Relaxed crystal structures

Hf3Si (Cmcm), relaxed in r2SCAN:
{"group": "Cmcm", "cell": {"a": 3.566, "b": 10.631, "c": 8.393}, "sites": [["Hf", "4c", 0, 0.0625, 0.25], ["Hf", "8f", 0, 0.3625, 0.0436], ["Si", "4c", 0, 0.7625, 0.25]]}
